Relaxed structures: In0.1875Al0.25Ga0.5625N/Al0.5Ga0.5N on GaN(0001)

Each layer is strained to the substrate's lattice, and an alloy is one quasirandom cell.

A superlattice of the two layers (Al20Ga23In5N48), relaxed in r2SCAN:
96
Lattice="6.364 0 0 -3.182 5.5114 0 0 0 30.9793" pbc="T T T"
N 1.449 0.898 0.588
N -0.009 3.63 0.641
N 3.183 3.794 0.605
N 4.903 0.902 0.658
Al 0.005 1.84 1.309
In 3.165 1.833 1.32
Ga -1.583 4.617 1.284
Ga 1.574 4.605 1.281
N -1.467 4.642 3.245
N 1.461 4.635 3.233
N 0.004 1.883 3.258
N 3.176 1.744 3.418
Al 0.001 3.689 3.902
Ga 1.575 0.915 3.986
Ga 4.786 0.91 3.957
In 3.176 3.726 4.004
N 0.009 3.682 5.832
N 4.782 0.902 5.923
N 1.588 0.912 5.97
N 3.173 3.68 6.111
Ga -0.015 1.86 6.549
Ga 3.206 1.823 6.615
Ga -1.56 4.574 6.602
Ga 1.563 4.597 6.629
N -0.13 1.886 8.483
N -1.596 4.467 8.534
N 3.31 1.896 8.584
N 1.609 4.615 8.606
In 1.567 0.921 9.223
Al 4.796 0.927 9.186
Ga -0.001 3.659 9.227
Al 3.195 3.685 9.162
N 4.926 0.902 11.085
N 3.193 3.793 11.071
N 0.007 3.621 11.206
N 1.465 0.896 11.331
Ga -1.579 4.586 11.849
Ga 1.596 4.614 11.79
Al -0.014 1.835 11.883
In 3.226 1.85 11.864
N -0.019 1.878 13.818
N -1.472 4.616 13.801
N 1.457 4.635 13.769
N 3.181 1.737 13.964
Ga 1.567 0.902 14.506
Ga 4.783 0.907 14.529
Al -0.006 3.679 14.463
In 3.167 3.718 14.554
N -0.037 3.647 16.401
N 1.58 0.899 16.5
N 4.783 0.94 16.501
N 3.22 3.65 16.664
Al 0.006 1.836 17.069
Al 3.177 1.808 17.094
Al -1.569 4.588 17.114
Ga 1.566 4.583 17.118
N 3.148 1.832 18.981
N 0.039 1.856 18.972
N -1.571 4.589 19.011
N 1.581 4.547 19.056
Al 1.597 0.912 19.587
Ga 4.773 0.92 19.604
Al -0.004 3.663 19.606
Al 3.192 3.655 19.566
N 1.627 0.932 21.483
N 3.186 3.623 21.467
N -0.002 3.665 21.485
N 4.739 0.933 21.551
Ga 0.01 1.829 22.126
Al 3.175 1.839 22.119
Ga -1.599 4.586 22.114
Ga 1.601 4.576 22.123
N 3.175 1.879 24.021
N 0.004 1.832 24.068
N -1.632 4.574 24.071
N 1.627 4.569 24.086
Ga 1.6 0.918 24.69
Ga 4.76 0.924 24.679
Ga -0.006 3.676 24.682
Al 3.184 3.664 24.681
N 4.765 0.962 26.64
N 3.219 3.65 26.582
N -0.04 3.658 26.628
N 1.595 0.919 26.656
Al 0.001 1.843 27.199
Al 3.177 1.846 27.225
Al -1.595 4.59 27.21
Ga 1.591 4.587 27.206
N 0.033 1.871 29.077
N 3.143 1.867 29.128
N -1.591 4.594 29.108
N 1.583 4.554 29.15
Al 1.564 0.918 29.687
Ga 4.794 0.927 29.705
Al -0.011 3.669 29.712
Al 3.186 3.698 29.708

A superlattice of the two layers (Al17Ga27In4N48), relaxed in r2SCAN:
96
Lattice="6.364 0 0 -3.182 5.5114 0 0 0 30.9793" pbc="T T T"
N 3.172 1.728 0.581
N 1.46 4.623 0.649
N 0.003 1.88 0.727
N -1.468 4.629 0.663
Ga 1.605 0.918 1.338
Ga 4.752 0.915 1.307
Al 0.001 3.69 1.32
In 3.175 3.669 1.347
N 0.009 3.688 3.229
N 1.604 0.923 3.329
N 4.763 0.914 3.279
N 3.172 3.676 3.461
Ga -0.016 1.857 3.904
Ga 3.205 1.831 4.006
Ga -1.565 4.581 3.963
Ga 1.566 4.605 3.99
N -0.131 1.882 5.843
N -1.602 4.471 5.897
N 3.308 1.9 5.968
N 1.611 4.619 5.968
Al 3.194 3.69 6.535
In 1.563 0.922 6.596
Al 4.797 0.927 6.556
Ga -0.004 3.659 6.583
N 3.194 3.796 8.44
N 4.927 0.903 8.453
N 0.007 3.622 8.566
N 1.466 0.898 8.704
Al -0.014 1.838 9.25
In 3.228 1.854 9.232
Ga -1.579 4.585 9.219
Ga 1.596 4.615 9.156
N 1.461 4.633 11.131
N -0.021 1.88 11.186
N -1.473 4.612 11.172
N 3.185 1.741 11.332
Al -0.001 3.681 11.827
Ga 1.569 0.903 11.858
Ga 4.783 0.902 11.894
In 3.167 3.717 11.936
N 1.577 0.899 13.838
N 0.003 3.67 13.764
N 4.783 0.899 13.865
N 3.183 3.671 14.042
Ga 0.005 1.841 14.485
Ga 3.174 1.802 14.513
Ga -1.562 4.59 14.533
Ga 1.563 4.584 14.538
N 3.144 1.835 16.468
N 0.035 1.855 16.459
N 1.574 4.549 16.488
N -1.578 4.59 16.501
Al 3.181 3.662 17.033
Al 1.592 0.913 17.063
Ga 4.769 0.916 17.067
Al -0.003 3.667 17.069
N 3.18 3.627 18.934
N -0.002 3.668 18.95
N 1.624 0.933 18.956
N 4.737 0.933 19.016
Ga 0.006 1.832 19.593
Al 3.173 1.84 19.587
Ga -1.6 4.586 19.582
Ga 1.597 4.578 19.595
N 0.002 1.835 21.535
N 3.174 1.879 21.489
N -1.631 4.573 21.539
N 1.624 4.569 21.556
Ga 4.761 0.924 22.146
Al 3.184 3.665 22.145
Ga 1.598 0.917 22.156
Ga -0.008 3.675 22.159
N 3.221 3.65 24.042
N 1.593 0.916 24.119
N 4.768 0.959 24.105
N -0.039 3.656 24.11
Al 0.002 1.836 24.674
Al 3.177 1.845 24.675
Al -1.601 4.59 24.682
Ga 1.6 4.586 24.677
N 0.035 1.856 26.558
N 3.144 1.865 26.564
N -1.602 4.593 26.583
N 1.596 4.553 26.624
Al 1.587 0.922 27.159
Ga 4.775 0.931 27.174
Al -0.01 3.668 27.155
Al 3.187 3.671 27.192
N -0.009 3.665 29.033
N 1.615 0.944 29.053
N 4.745 0.948 29.116
N 3.183 3.634 29.095
Ga 0.006 1.845 29.73
Al 3.171 1.823 29.687
Ga -1.576 4.606 29.697
Ga 1.568 4.595 29.691
